Relaxed structures from a DFT study of Fe on Mo's site beside a vacancy of S in free-standing monolayer 2H-MoS2

They can include metastable forms and reference structures, such as a clean host or a free molecule. Learned potentials proposed many of the starting structures, and made any amorphous part.

A slab (FeMo35S71, charge -1, net moment 1 μB), relaxed in HSE06:
107
Lattice="18.902 0 0 -9.451 16.3696 0 0 0 19" pbc="T T F"
S 3.174 1.84 7.923
S 15.732 1.836 7.922
S -1.588 4.527 7.933
S 1.59 4.528 7.932
S -7.849 15.436 7.911
S 7.842 15.428 7.905
S -4.701 15.459 7.949
S 4.699 15.457 7.948
S 6.31 1.83 7.98
S 9.451 1.826 7.995
S 12.594 1.829 7.979
S 4.734 4.559 7.985
S 7.878 4.554 8.001
S 11.025 4.554 8.001
S 14.17 4.558 7.984
S -3.15 7.268 7.985
S 0 7.273 7.968
S 3.151 7.268 7.984
S 6.302 7.279 7.998
S 9.452 7.279 8.004
S 12.601 7.279 7.998
S -4.719 9.995 7.99
S -1.574 9.999 7.983
S 1.573 9.999 7.983
S 4.719 9.994 7.989
S 7.873 10.003 7.988
S 11.029 10.003 7.989
S -6.271 12.714 7.955
S -3.138 12.726 7.979
S -0.001 12.728 7.983
S 3.137 12.725 7.978
S 6.269 12.711 7.953
S 9.451 12.734 7.956
S -1.567 15.461 7.981
S 1.566 15.461 7.98
S 0.002 1.641 8.057
Fe 9.442 16.093 9.322
Mo -1.548 2.721 9.432
Mo 1.556 2.721 9.433
Mo 3.177 0.046 9.463
Mo 6.303 0.001 9.518
Mo 9.451 0.001 9.534
Mo 12.6 0 9.517
Mo 15.725 0.039 9.461
Mo 4.72 2.738 9.515
Mo 7.874 2.731 9.542
Mo 11.03 2.731 9.541
Mo 14.184 2.736 9.513
Mo -3.136 5.441 9.523
Mo 0.001 5.428 9.49
Mo 3.137 5.442 9.523
Mo 6.299 5.462 9.544
Mo 12.605 5.461 9.544
Mo -4.718 8.179 9.541
Mo -1.572 8.175 9.525
Mo 1.573 8.175 9.525
Mo 4.719 8.179 9.54
Mo 7.874 8.192 9.546
Mo 11.029 8.192 9.546
Mo -6.295 10.918 9.53
Mo -3.145 10.91 9.532
Mo 0 10.908 9.531
Mo 3.144 10.91 9.532
Mo 6.294 10.916 9.529
Mo 9.451 10.926 9.522
Mo -4.721 13.643 9.512
Mo -1.573 13.642 9.529
Mo 1.572 13.642 9.529
Mo 4.719 13.641 9.511
Mo 7.835 13.648 9.476
Mo -7.838 13.652 9.477
Mo 9.452 5.461 9.551
S -7.957 15.557 10.924
S 7.949 15.55 10.927
S 3.082 1.83 11.029
S 15.823 1.828 11.025
S -1.523 4.476 11.044
S 1.526 4.476 11.044
S 9.451 12.788 11.028
S -4.749 15.477 11.046
S 4.748 15.475 11.044
S 6.284 1.816 11.073
S 9.452 1.818 11.086
S 12.621 1.815 11.072
S 4.709 4.542 11.076
S 7.871 4.547 11.094
S 11.033 4.547 11.093
S 14.195 4.54 11.075
S 0.001 7.24 11.055
S -3.134 7.254 11.078
S 3.134 7.254 11.078
S 6.295 7.28 11.092
S 9.451 7.285 11.095
S 12.608 7.28 11.092
S -4.721 10.006 11.081
S -1.572 9.993 11.077
S 1.572 9.993 11.077
S 4.72 10.006 11.081
S 7.878 10.026 11.08
S 11.023 10.026 11.08
S -3.153 12.738 11.072
S 0 12.73 11.077
S 3.152 12.737 11.071
S -6.302 12.758 11.063
S 6.3 12.755 11.062
S -1.582 15.462 11.076
S 1.582 15.462 11.075

A slab (FeMo35S71, charge -1, net moment 3 μB), relaxed in HSE06:
107
Lattice="18.902 0 0 -9.451 16.3696 0 0 0 19" pbc="T T F"
S 3.159 1.83 7.905
S 15.743 1.83 7.905
S -1.596 4.567 7.91
S 1.595 4.567 7.91
S -7.903 15.432 7.917
S 7.902 15.431 7.917
S -4.723 15.451 7.942
S 4.722 15.451 7.942
S 0 1.769 7.971
S 6.301 1.827 7.968
S 9.451 1.824 7.983
S 12.601 1.827 7.968
S 4.729 4.558 7.974
S 7.876 4.551 7.994
S 11.025 4.551 7.993
S 14.172 4.558 7.973
S -3.155 7.283 7.978
S 0 7.296 7.959
S 3.154 7.282 7.979
S 6.3 7.276 7.996
S 9.451 7.273 8.003
S 12.601 7.276 7.996
S -4.726 10 7.99
S -1.577 10.01 7.98
S 1.576 10.01 7.98
S 4.725 10 7.99
S 7.872 9.991 7.997
S 11.029 9.991 7.996
S -6.298 12.716 7.961
S -3.149 12.729 7.977
S 0 12.734 7.978
S 3.149 12.729 7.977
S 6.297 12.715 7.962
S 9.451 12.694 7.969
S -1.574 15.462 7.972
S 1.573 15.462 7.972
Mo 3.145 0.027 9.449
Mo 15.757 0.026 9.449
Mo -1.539 2.753 9.394
Mo 1.539 2.753 9.394
Fe 9.45 16.279 9.382
Mo 6.288 0.002 9.507
Mo 9.451 0.002 9.523
Mo 12.613 0.002 9.507
Mo 4.707 2.734 9.499
Mo 7.869 2.726 9.53
Mo 11.032 2.726 9.53
Mo 14.194 2.734 9.499
Mo -3.139 5.453 9.513
Mo 0 5.45 9.476
Mo 3.138 5.453 9.513
Mo 6.294 5.455 9.537
Mo 9.451 5.452 9.546
Mo 12.608 5.455 9.537
Mo -4.72 8.183 9.539
Mo -1.574 8.186 9.52
Mo 1.573 8.186 9.52
Mo 4.719 8.183 9.539
Mo 7.872 8.179 9.548
Mo 11.03 8.179 9.548
Mo -6.296 10.915 9.535
Mo -3.15 10.915 9.53
Mo 0 10.917 9.527
Mo 3.149 10.915 9.531
Mo 6.295 10.915 9.536
Mo 9.451 10.901 9.538
Mo -4.734 13.645 9.51
Mo -1.577 13.646 9.522
Mo 1.576 13.646 9.522
Mo 4.734 13.645 9.511
Mo 7.88 13.609 9.497
Mo 11.021 13.609 9.497
S -7.974 15.563 10.93
S 7.973 15.563 10.931
S 3.054 1.829 11.002
S 15.847 1.829 11.002
S -1.524 4.49 11.024
S 1.523 4.489 11.024
S 0 7.252 11.05
S -4.769 15.482 11.034
S 4.768 15.482 11.034
S 6.27 1.815 11.059
S 9.451 1.815 11.075
S 12.631 1.815 11.059
S 4.701 4.534 11.065
S 7.867 4.538 11.085
S 11.035 4.538 11.085
S 14.2 4.534 11.065
S -3.134 7.261 11.074
S 3.133 7.261 11.074
S 6.289 7.269 11.09
S 9.451 7.27 11.095
S 12.612 7.269 11.09
S -4.72 10.007 11.083
S -1.573 10.002 11.073
S 1.572 10.002 11.074
S 4.719 10.007 11.084
S 7.869 10.005 11.088
S 11.032 10.005 11.088
S -3.159 12.744 11.067
S 0 12.739 11.071
S 3.158 12.744 11.067
S 9.451 12.739 11.064
S -6.309 12.753 11.07
S 6.308 12.753 11.07
S -1.589 15.468 11.064
S 1.588 15.468 11.064

A slab (FeMo35S71, charge -1, net moment 5 μB), relaxed in HSE06:
107
Lattice="18.902 0 0 -9.451 16.3696 0 0 0 19" pbc="T T F"
S 3.183 1.819 7.907
S 15.696 1.822 7.92
S -1.587 4.634 7.9
S 1.605 4.592 7.932
S -7.846 15.388 7.896
S -4.702 15.438 7.95
S 7.88 15.414 7.935
S 6.309 1.82 7.979
S 9.447 1.815 7.999
S 12.579 1.812 7.986
S 7.876 4.545 8.005
S 11.02 4.542 8.003
S 4.733 4.557 7.991
S 14.165 4.555 7.987
S -3.156 7.308 7.977
S 0.008 7.299 7.985
S 3.158 7.29 7.997
S 6.3 7.272 8.009
S 9.448 7.266 8.01
S 12.598 7.272 7.999
S -4.719 10 7.992
S -1.568 10.013 7.991
S 1.58 10.01 8
S 4.724 9.998 8.008
S 7.869 9.983 8.004
S 11.03 9.983 7.997
S -6.277 12.695 7.96
S -3.136 12.723 7.984
S 0.005 12.731 7.997
S 3.147 12.725 7.998
S 6.285 12.704 7.978
S 9.448 12.684 7.975
S 4.719 15.446 7.978
S -1.566 15.455 7.987
S 1.573 15.455 7.995
S -0.02 1.76 8.179
Mo 1.617 2.776 9.409
Mo 17.213 2.836 9.428
Fe 9.466 16.099 9.381
Mo 3.16 -0.002 9.452
Mo 15.751 0.014 9.493
Mo 4.721 2.72 9.513
Mo 7.87 2.721 9.544
Mo 11.021 2.721 9.547
Mo 14.162 2.718 9.519
Mo -3.146 5.49 9.511
Mo -0.002 5.46 9.504
Mo 3.148 5.468 9.534
Mo 12.599 5.454 9.542
Mo -4.724 8.189 9.541
Mo -1.576 8.196 9.533
Mo 1.579 8.192 9.544
Mo -6.291 10.904 9.538
Mo -3.145 10.913 9.54
Mo 0.002 10.916 9.546
Mo 9.453 10.891 9.541
Mo -4.723 13.63 9.516
Mo -1.573 13.64 9.538
Mo 1.576 13.64 9.546
Mo 4.729 13.633 9.535
Mo 7.869 13.598 9.507
Mo 11.048 13.585 9.495
Mo -3.153 16.364 9.521
Mo -0.002 16.364 9.543
Mo 3.151 16.365 9.535
Mo 9.449 5.448 9.555
Mo 6.299 5.451 9.55
Mo 4.724 8.183 9.557
Mo 7.873 8.175 9.558
Mo 11.029 8.175 9.551
Mo 3.15 10.913 9.552
Mo 6.297 10.907 9.55
S 3.081 1.812 11.021
S 15.796 1.816 11.044
S 1.55 4.507 11.043
S -7.942 15.507 10.951
S -4.759 15.466 11.043
S 7.966 15.529 10.97
S 6.278 1.808 11.074
S 9.445 1.811 11.093
S 12.608 1.812 11.086
S -1.573 4.547 11.055
S 4.71 4.529 11.076
S 7.87 4.535 11.098
S 11.031 4.539 11.096
S 14.192 4.543 11.064
S -3.146 7.281 11.082
S -0.002 7.264 11.07
S 3.143 7.27 11.097
S 6.297 7.266 11.104
S 9.454 7.267 11.102
S 12.609 7.269 11.093
S -4.719 10.005 11.09
S -1.574 10.004 11.09
S 1.573 10.004 11.097
S 4.724 10.004 11.102
S 7.877 9.998 11.098
S 11.034 9.998 11.091
S -6.296 12.732 11.076
S -3.155 12.736 11.08
S -0.002 12.735 11.092
S 3.156 12.737 11.093
S 6.31 12.74 11.088
S 9.459 12.727 11.06
S -1.588 15.46 11.083
S 1.581 15.46 11.09
S 4.756 15.466 11.064

A slab (FeMo35S71, charge -2, net moment 4 μB), relaxed in r2SCAN+rVV10:
107
Lattice="19.0338 0 0 -9.5169 16.4837 0 0 0 19" pbc="T T F"
S 0 1.792 7.923
S 3.179 1.833 7.904
S 15.854 1.833 7.904
S -1.602 4.594 7.901
S 1.602 4.593 7.901
S -7.911 15.533 7.891
S 7.91 15.533 7.891
S -4.742 15.556 7.946
S 4.742 15.556 7.946
S 6.345 1.838 7.968
S 9.517 1.835 7.986
S 12.688 1.837 7.968
S 4.761 4.586 7.97
S 7.931 4.583 7.994
S 11.102 4.583 7.994
S 14.272 4.586 7.97
S -3.176 7.331 7.974
S 0 7.344 7.953
S 3.175 7.331 7.974
S 6.344 7.33 7.996
S 9.517 7.329 8.003
S 12.689 7.33 7.996
S -4.755 10.069 7.988
S -1.586 10.077 7.977
S 1.586 10.077 7.977
S 4.755 10.069 7.988
S 7.929 10.072 7.996
S 11.104 10.072 7.996
S -6.336 12.806 7.966
S -3.166 12.813 7.976
S 0 12.818 7.977
S 3.165 12.813 7.976
S 6.335 12.806 7.966
S 9.517 12.814 7.971
S -1.581 15.565 7.973
S 1.58 15.565 7.973
Fe 0 0.065 9.391
Mo -1.541 2.762 9.393
Mo 1.54 2.762 9.393
Mo 3.17 0.013 9.458
Mo 15.863 0.013 9.457
Mo 4.737 2.749 9.504
Mo 7.924 2.745 9.539
Mo 11.109 2.745 9.539
Mo 14.296 2.748 9.504
Mo -3.157 5.487 9.513
Mo 0 5.485 9.475
Mo 3.156 5.487 9.513
Mo 6.336 5.493 9.543
Mo 12.697 5.493 9.543
Mo -4.749 8.239 9.544
Mo -1.583 8.239 9.524
Mo 1.582 8.239 9.524
Mo 4.749 8.239 9.544
Mo -6.334 10.992 9.542
Mo -3.167 10.988 9.538
Mo 0 10.988 9.534
Mo 3.166 10.987 9.538
Mo 6.333 10.992 9.542
Mo 9.516 10.996 9.544
Mo -4.756 13.735 9.519
Mo -1.585 13.735 9.531
Mo 1.584 13.735 9.531
Mo 4.755 13.735 9.519
Mo 7.926 13.726 9.505
Mo 11.107 13.726 9.505
Mo -3.175 16.482 9.516
Mo 0 16.482 9.533
Mo 3.174 16.482 9.516
Mo 9.516 5.494 9.553
Mo 7.927 8.244 9.555
Mo 11.106 8.244 9.555
S 3.067 1.833 11.01
S 15.966 1.833 11.009
S -1.53 4.51 11.031
S 1.529 4.51 11.031
S -4.789 15.587 11.048
S 4.788 15.587 11.048
S -7.984 15.654 10.977
S 7.983 15.653 10.977
S 6.311 1.827 11.075
S 9.517 1.827 11.091
S 12.722 1.827 11.075
S 4.729 4.563 11.076
S 7.92 4.572 11.1
S 11.113 4.572 11.1
S 14.304 4.563 11.075
S -3.153 7.305 11.085
S 0 7.296 11.06
S 3.152 7.305 11.085
S 6.333 7.323 11.103
S 9.516 7.328 11.109
S 12.7 7.323 11.103
S -4.75 10.074 11.099
S -1.582 10.065 11.088
S 1.581 10.065 11.088
S 4.749 10.074 11.099
S 7.926 10.086 11.101
S 11.107 10.086 11.101
S -6.349 12.842 11.082
S -3.175 12.827 11.085
S 0 12.821 11.089
S 3.174 12.827 11.085
S 6.348 12.842 11.082
S 9.517 12.856 11.075
S -1.596 15.57 11.082
S 1.595 15.57 11.082

A slab (FeMo35S71, charge -2, net moment 2 μB), relaxed in r2SCAN+rVV10:
107
Lattice="19.0338 0 0 -9.5169 16.4837 0 0 0 19" pbc="T T F"
S 15.873 1.837 7.916
S 3.177 1.851 7.913
S -1.591 4.589 7.91
S 1.601 4.592 7.909
S -6.335 12.808 7.949
S 6.319 12.792 7.944
S 9.517 12.787 7.947
S 7.922 15.518 7.895
S -7.966 15.557 7.92
S -4.762 15.568 7.944
S 4.751 15.559 7.944
S 0.007 1.701 8.027
S 6.343 1.84 7.976
S 9.519 1.835 7.991
S 12.697 1.837 7.975
S 4.76 4.589 7.976
S 7.932 4.579 7.998
S 11.108 4.577 7.998
S 14.281 4.581 7.978
S -3.172 7.328 7.974
S 0 7.349 7.953
S 3.172 7.332 7.973
S 6.342 7.323 7.994
S 9.519 7.32 8.001
S 12.694 7.321 7.994
S -4.755 10.069 7.983
S -1.588 10.081 7.974
S 1.582 10.081 7.974
S 4.749 10.064 7.982
S 7.924 10.059 7.986
S 11.11 10.06 7.987
S -3.171 12.821 7.974
S -0.004 12.825 7.976
S 3.16 12.816 7.971
S -1.588 15.572 7.977
S 1.582 15.571 7.976
Fe 9.46 16.306 9.315
Mo -1.52 2.777 9.416
Mo 1.55 2.782 9.417
Mo 3.166 0.041 9.464
Mo 6.329 -0.001 9.52
Mo 9.515 0 9.537
Mo 15.869 0.01 9.462
Mo 7.925 2.743 9.545
Mo 11.115 2.741 9.545
Mo 14.306 2.745 9.512
Mo 4.738 2.755 9.513
Mo -3.15 5.488 9.519
Mo 0.004 5.494 9.482
Mo 3.155 5.495 9.518
Mo 6.337 5.493 9.546
Mo 12.703 5.489 9.546
Mo -4.748 8.239 9.542
Mo -1.583 8.245 9.523
Mo 1.582 8.246 9.523
Mo 4.747 8.238 9.541
Mo 7.927 8.238 9.549
Mo 11.11 8.237 9.55
Mo -6.337 10.996 9.533
Mo -3.171 10.992 9.534
Mo -0.003 10.994 9.531
Mo 3.165 10.989 9.533
Mo 6.33 10.988 9.532
Mo 9.516 10.982 9.529
Mo -4.769 13.742 9.514
Mo -1.59 13.741 9.531
Mo 1.582 13.738 9.53
Mo 4.757 13.732 9.512
Mo 7.914 13.693 9.477
Mo 11.103 13.712 9.484
Mo 3.183 16.481 9.519
Mo 9.52 5.489 9.555
S 8.031 15.645 10.927
S -8.074 15.686 10.91
S 3.068 1.844 11.026
S 15.982 1.83 11.018
S -1.519 4.525 11.049
S 1.529 4.53 11.049
S 4.8 15.578 11.049
S 6.312 1.826 11.081
S 9.519 1.826 11.097
S 12.729 1.823 11.08
S 4.73 4.571 11.081
S 7.923 4.572 11.104
S 11.117 4.569 11.103
S 14.311 4.562 11.081
S -3.151 7.311 11.086
S 0 7.309 11.062
S 3.151 7.314 11.087
S 6.333 7.324 11.101
S 9.519 7.326 11.105
S 12.703 7.322 11.101
S -4.754 10.079 11.092
S -1.585 10.073 11.085
S 1.58 10.072 11.085
S 4.748 10.075 11.092
S 7.925 10.081 11.09
S 11.108 10.083 11.091
S -6.361 12.849 11.075
S -3.185 12.833 11.08
S -0.004 12.826 11.087
S 3.175 12.828 11.08
S 6.347 12.837 11.074
S 9.512 12.839 11.052
S -4.81 15.588 11.051
S -1.603 15.572 11.084
S 1.598 15.57 11.084

A slab (FeMo35S71, charge -2), relaxed in r2SCAN+rVV10:
107
Lattice="19.0338 0 0 -9.5169 16.4837 0 0 0 19" pbc="T T F"
S 3.157 1.822 7.934
S 15.827 1.857 7.928
S 1.579 4.569 7.943
S -7.864 15.505 7.878
S 4.734 15.565 7.942
S 7.964 15.6 7.95
S 6.335 1.836 7.981
S 9.506 1.836 8
S 12.674 1.844 7.988
S -1.597 4.542 7.97
S 4.75 4.579 7.993
S 7.922 4.583 8.01
S 11.094 4.586 8.013
S 14.266 4.595 7.998
S -3.167 7.31 8.003
S -0.001 7.324 7.986
S 3.171 7.321 8
S 6.339 7.329 8.012
S 9.51 7.331 8.018
S 12.687 7.329 8.014
S -4.745 10.054 8.001
S -1.578 10.063 7.997
S 1.592 10.069 7.997
S 4.763 10.077 8.007
S 7.927 10.08 8.006
S 11.103 10.072 8.002
S -6.306 12.785 7.958
S -3.15 12.801 7.983
S 0.008 12.811 7.991
S 3.173 12.817 7.992
S 6.35 12.836 7.98
S 9.514 12.821 7.965
S -4.728 15.549 7.95
S -1.578 15.562 7.984
S 1.578 15.565 7.985
S -0.021 1.589 8.118
Fe 9.643 16.152 9.314
Mo 1.514 2.754 9.437
Mo 15.81 0.062 9.475
Mo 4.729 2.737 9.522
Mo 17.441 2.704 9.468
Mo 14.27 2.762 9.533
Mo 0.004 5.473 9.521
Mo 3.147 5.474 9.542
Mo 1.583 8.235 9.549
Mo -6.331 10.984 9.547
Mo 9.518 11.008 9.545
Mo -7.889 13.734 9.485
Mo -4.74 13.724 9.522
Mo -1.578 13.73 9.543
Mo 1.588 13.736 9.544
Mo 4.765 13.753 9.531
Mo 7.936 13.795 9.505
Mo -6.339 16.468 9.468
Mo -3.174 16.478 9.526
Mo -0.003 16.481 9.546
Mo 3.17 16.48 9.529
Mo 7.913 2.743 9.554
Mo 11.093 2.747 9.556
Mo -3.159 5.474 9.552
Mo 6.33 5.493 9.56
Mo 9.507 5.496 9.569
Mo 12.686 5.498 9.565
Mo -4.748 8.231 9.563
Mo -1.58 8.232 9.551
Mo 4.751 8.242 9.562
Mo 11.101 8.25 9.567
Mo 7.923 8.251 9.568
Mo -3.16 10.981 9.551
Mo 0.006 10.983 9.551
Mo 3.174 10.991 9.554
Mo 6.349 11.013 9.555
S -7.983 15.624 10.948
S 8.054 15.771 10.917
S 3.053 1.823 11.026
S 6.306 1.82 11.091
S 9.504 1.825 11.106
S 12.695 1.825 11.094
S 15.906 1.842 11.065
S -1.535 4.495 11.076
S 1.526 4.5 11.082
S 4.726 4.553 11.094
S 7.912 4.571 11.116
S 11.099 4.575 11.118
S 14.284 4.573 11.107
S -3.154 7.301 11.112
S 0.001 7.295 11.092
S 3.156 7.303 11.107
S 6.332 7.326 11.119
S 9.511 7.334 11.122
S 12.692 7.33 11.12
S -4.748 10.071 11.109
S -1.578 10.064 11.107
S 1.59 10.067 11.107
S 4.762 10.087 11.111
S 7.934 10.102 11.11
S 11.103 10.097 11.108
S -6.336 12.836 11.08
S -3.167 12.82 11.096
S 0.006 12.819 11.102
S 3.185 12.834 11.095
S 6.374 12.883 11.087
S 9.527 12.881 11.064
S -4.778 15.569 11.058
S -1.595 15.566 11.094
S 1.592 15.57 11.096
S 4.779 15.59 11.075

A slab (FeMo35S71, charge -2, net moment 4 μB), relaxed in HSE06:
107
Lattice="18.902 0 0 -9.451 16.3696 0 0 0 19" pbc="T T F"
S 0 1.795 7.934
S 3.162 1.82 7.917
S 15.74 1.82 7.918
S -1.596 4.571 7.911
S 1.596 4.571 7.911
S -7.834 15.415 7.895
S 7.834 15.415 7.895
S 6.304 1.825 7.98
S 9.451 1.823 7.998
S 12.598 1.825 7.98
S 4.73 4.557 7.983
S 7.877 4.553 8.006
S 11.025 4.553 8.006
S 14.172 4.557 7.983
S -3.154 7.283 7.987
S 0 7.298 7.964
S 3.154 7.283 7.987
S 6.301 7.28 8.008
S 9.451 7.278 8.015
S 12.601 7.28 8.008
S -4.721 9.999 8.001
S -1.575 10.008 7.99
S 1.575 10.008 7.99
S 4.721 9.999 8.001
S 7.873 10.001 8.008
S 11.029 10.001 8.008
S -6.288 12.713 7.978
S -3.142 12.724 7.988
S 0 12.73 7.991
S 3.142 12.724 7.988
S 6.288 12.713 7.979
S 9.451 12.722 7.985
S -4.701 15.446 7.958
S 4.701 15.446 7.958
S -1.568 15.457 7.985
S 1.567 15.457 7.985
Fe 0 0.015 9.393
Mo -1.534 2.757 9.395
Mo 1.534 2.757 9.395
Mo 3.162 0.011 9.462
Mo 6.303 -0.001 9.521
Mo 9.451 -0.001 9.538
Mo 12.599 -0.001 9.521
Mo 15.74 0.01 9.462
Mo 4.708 2.732 9.507
Mo 7.87 2.728 9.543
Mo 11.032 2.728 9.543
Mo 14.194 2.732 9.507
Mo -3.137 5.453 9.519
Mo 0 5.453 9.478
Mo 3.137 5.453 9.519
Mo 6.293 5.457 9.547
Mo 12.608 5.457 9.547
Mo -4.717 8.183 9.549
Mo -1.572 8.185 9.529
Mo 1.572 8.185 9.529
Mo 4.717 8.183 9.549
Mo -6.289 10.913 9.547
Mo -3.145 10.911 9.543
Mo 0 10.913 9.539
Mo 3.144 10.911 9.543
Mo 6.289 10.913 9.547
Mo 9.451 10.917 9.548
Mo -7.868 13.625 9.508
Mo -4.719 13.639 9.524
Mo -1.572 13.64 9.537
Mo 1.572 13.64 9.537
Mo 4.719 13.639 9.524
Mo 7.868 13.625 9.508
Mo 9.451 5.457 9.557
Mo 7.872 8.186 9.559
Mo 11.029 8.186 9.559
S 3.051 1.823 11.002
S 15.851 1.823 11.002
S -1.52 4.487 11.028
S 1.519 4.487 11.028
S -7.908 15.533 10.984
S -4.748 15.478 11.046
S 4.748 15.478 11.046
S 7.909 15.533 10.984
S 6.27 1.816 11.07
S 9.451 1.816 11.087
S 12.632 1.816 11.07
S 4.698 4.533 11.072
S 7.866 4.541 11.096
S 11.035 4.541 11.096
S 14.203 4.533 11.072
S 0 7.248 11.057
S -3.131 7.257 11.082
S 3.131 7.257 11.082
S 6.29 7.272 11.099
S 9.451 7.276 11.105
S 12.612 7.272 11.099
S -4.716 10.004 11.096
S -1.571 9.997 11.086
S 1.57 9.997 11.086
S 4.716 10.004 11.096
S 7.871 10.015 11.098
S 11.031 10.015 11.098
S -6.302 12.749 11.078
S -3.152 12.738 11.083
S 0 12.733 11.086
S 3.151 12.738 11.083
S 6.302 12.749 11.078
S 9.451 12.763 11.068
S -1.583 15.463 11.08
S 1.582 15.463 11.08

A slab (FeMo35S71, charge -2, net moment 2 μB), relaxed in HSE06:
107
Lattice="18.902 0 0 -9.451 16.3696 0 0 0 19" pbc="T T F"
S 3.155 1.829 7.917
S 15.748 1.829 7.916
S -1.595 4.577 7.907
S 1.594 4.576 7.907
S -7.86 15.42 7.904
S 7.857 15.418 7.903
S 0 1.747 7.989
S 6.301 1.825 7.98
S 9.451 1.822 7.998
S 12.601 1.825 7.98
S 7.875 4.547 8.004
S 11.027 4.547 8.004
S 4.727 4.557 7.981
S 14.175 4.557 7.981
S -3.153 7.285 7.98
S 0 7.308 7.955
S 3.152 7.285 7.98
S 6.298 7.273 8.001
S 9.451 7.269 8.008
S 12.604 7.273 8.001
S -4.719 9.997 7.991
S -1.575 10.015 7.982
S 1.574 10.015 7.982
S 4.718 9.997 7.991
S 7.869 9.988 7.995
S 11.033 9.988 7.995
S -6.28 12.706 7.957
S -3.142 12.729 7.983
S -0.001 12.737 7.986
S 3.141 12.729 7.983
S 6.279 12.705 7.957
S 9.451 12.695 7.96
S 4.709 15.45 7.95
S -4.71 15.451 7.951
S -1.571 15.462 7.985
S 1.57 15.462 7.985
Fe 9.449 16.155 9.327
Mo -1.528 2.777 9.396
Mo 1.53 2.777 9.397
Mo 3.16 0.021 9.457
Mo 9.451 0 9.538
Mo 15.741 0.019 9.457
Mo 4.704 2.734 9.506
Mo 7.869 2.725 9.543
Mo 11.033 2.725 9.542
Mo 14.198 2.733 9.505
Mo -3.134 5.459 9.515
Mo 0 5.465 9.471
Mo 3.134 5.46 9.515
Mo 6.292 5.455 9.544
Mo 12.61 5.455 9.544
Mo -4.717 8.183 9.542
Mo -1.572 8.192 9.521
Mo 1.572 8.192 9.521
Mo 4.716 8.183 9.542
Mo 7.871 8.179 9.549
Mo 11.031 8.179 9.55
Mo -6.288 10.911 9.534
Mo -3.146 10.915 9.535
Mo 0 10.919 9.533
Mo 3.145 10.914 9.535
Mo 6.288 10.911 9.534
Mo 9.451 10.902 9.53
Mo -4.726 13.64 9.515
Mo -1.574 13.644 9.533
Mo 1.573 13.644 9.533
Mo 4.725 13.639 9.515
Mo 7.863 13.598 9.483
Mo 11.037 13.599 9.484
Mo -3.158 16.367 9.52
Mo 3.157 16.367 9.52
Mo 9.451 5.452 9.553
S -7.975 15.543 10.923
S 7.972 15.542 10.923
S 3.042 1.832 10.999
S 15.861 1.832 10.998
S -1.514 4.503 11.031
S 1.514 4.503 11.031
S 0 7.259 11.049
S 9.451 12.744 11.046
S -4.764 15.476 11.045
S 4.763 15.475 11.045
S 6.266 1.815 11.069
S 9.451 1.816 11.088
S 12.636 1.815 11.069
S 4.695 4.536 11.069
S 7.865 4.54 11.093
S 11.037 4.54 11.093
S 14.207 4.535 11.069
S -3.13 7.264 11.077
S 3.129 7.264 11.077
S 6.288 7.271 11.093
S 9.451 7.274 11.097
S 12.613 7.271 11.093
S -4.718 10.006 11.086
S -1.571 10.002 11.079
S 1.571 10.002 11.079
S 4.717 10.005 11.086
S 7.87 10.009 11.084
S 11.031 10.009 11.084
S -6.307 12.748 11.068
S -3.157 12.74 11.075
S 0 12.736 11.081
S 3.156 12.74 11.075
S 6.306 12.747 11.068
S -1.587 15.464 11.078
S 1.586 15.464 11.078

A slab (FeMo35S71, charge +1, net moment 1 μB), relaxed in HSE06:
107
Lattice="18.902 0 0 -9.451 16.3696 0 0 0 19" pbc="T T F"
S 3.169 1.836 7.913
S 15.748 1.827 7.914
S -1.588 4.555 7.917
S 1.601 4.551 7.918
S -7.898 15.444 7.917
S 4.706 15.45 7.941
S 7.87 15.427 7.911
S -4.719 15.459 7.941
S 0.009 1.724 8.035
S 6.309 1.832 7.962
S 9.452 1.827 7.977
S 12.597 1.829 7.963
S 4.738 4.558 7.973
S 7.881 4.554 7.986
S 11.027 4.553 7.986
S 14.172 4.553 7.973
S -3.155 7.274 7.978
S 0.002 7.279 7.965
S 3.157 7.275 7.976
S 6.305 7.276 7.988
S 9.453 7.274 7.993
S 12.6 7.275 7.988
S -4.728 9.998 7.983
S -1.578 10.003 7.976
S 1.575 10.002 7.975
S 4.725 9.995 7.982
S 7.877 9.993 7.983
S 11.027 9.994 7.983
S -6.292 12.719 7.956
S -3.15 12.729 7.97
S -0.003 12.731 7.973
S 3.142 12.724 7.968
S 6.283 12.709 7.953
S 9.451 12.713 7.955
S -1.574 15.464 7.966
S 1.568 15.463 7.967
Mo -1.549 2.757 9.421
Mo 1.565 2.755 9.423
Fe 9.432 16.205 9.375
Mo 3.143 0.031 9.454
Mo 6.293 0.008 9.504
Mo 9.449 0.004 9.519
Mo 12.605 0.006 9.505
Mo 15.749 0.002 9.458
Mo 4.722 2.734 9.503
Mo 7.875 2.731 9.526
Mo 11.031 2.729 9.526
Mo 14.189 2.727 9.503
Mo -3.139 5.442 9.516
Mo 0.005 5.43 9.487
Mo 3.144 5.448 9.517
Mo 6.302 5.459 9.533
Mo 9.454 5.456 9.539
Mo 12.607 5.455 9.533
Mo -4.724 8.18 9.534
Mo -1.575 8.179 9.52
Mo 1.577 8.179 9.519
Mo 4.725 8.179 9.533
Mo 7.877 8.184 9.539
Mo 11.029 8.184 9.539
Mo -3.153 10.914 9.525
Mo -0.002 10.912 9.523
Mo 3.149 10.912 9.525
Mo 6.302 10.912 9.526
Mo 9.451 10.914 9.524
Mo 12.597 10.917 9.527
Mo -7.866 13.646 9.487
Mo -4.734 13.649 9.506
Mo -1.579 13.647 9.518
Mo 1.574 13.644 9.517
Mo 4.725 13.641 9.505
Mo 7.857 13.633 9.485
S 7.931 15.539 10.948
S -7.961 15.565 10.942
S 3.081 1.838 11.017
S 15.835 1.822 11.009
S -1.527 4.494 11.039
S 1.539 4.497 11.042
S 9.449 12.758 11.046
S -4.759 15.484 11.034
S 4.744 15.471 11.037
S 6.286 1.818 11.062
S 9.452 1.818 11.073
S 12.621 1.817 11.062
S 4.717 4.538 11.067
S 7.874 4.543 11.083
S 11.033 4.542 11.082
S 14.192 4.532 11.067
S 0.002 7.248 11.051
S -3.139 7.259 11.071
S 3.142 7.261 11.073
S 6.299 7.274 11.086
S 9.453 7.275 11.089
S 12.607 7.272 11.086
S -4.726 10.008 11.076
S -1.575 9.999 11.07
S 1.573 9.998 11.07
S 4.724 10.005 11.076
S 7.878 10.01 11.08
S 11.025 10.011 11.081
S -3.159 12.744 11.064
S -0.003 12.736 11.066
S 3.152 12.739 11.064
S 6.302 12.747 11.06
S -6.309 12.757 11.06
S -1.587 15.468 11.061
S 1.581 15.466 11.061
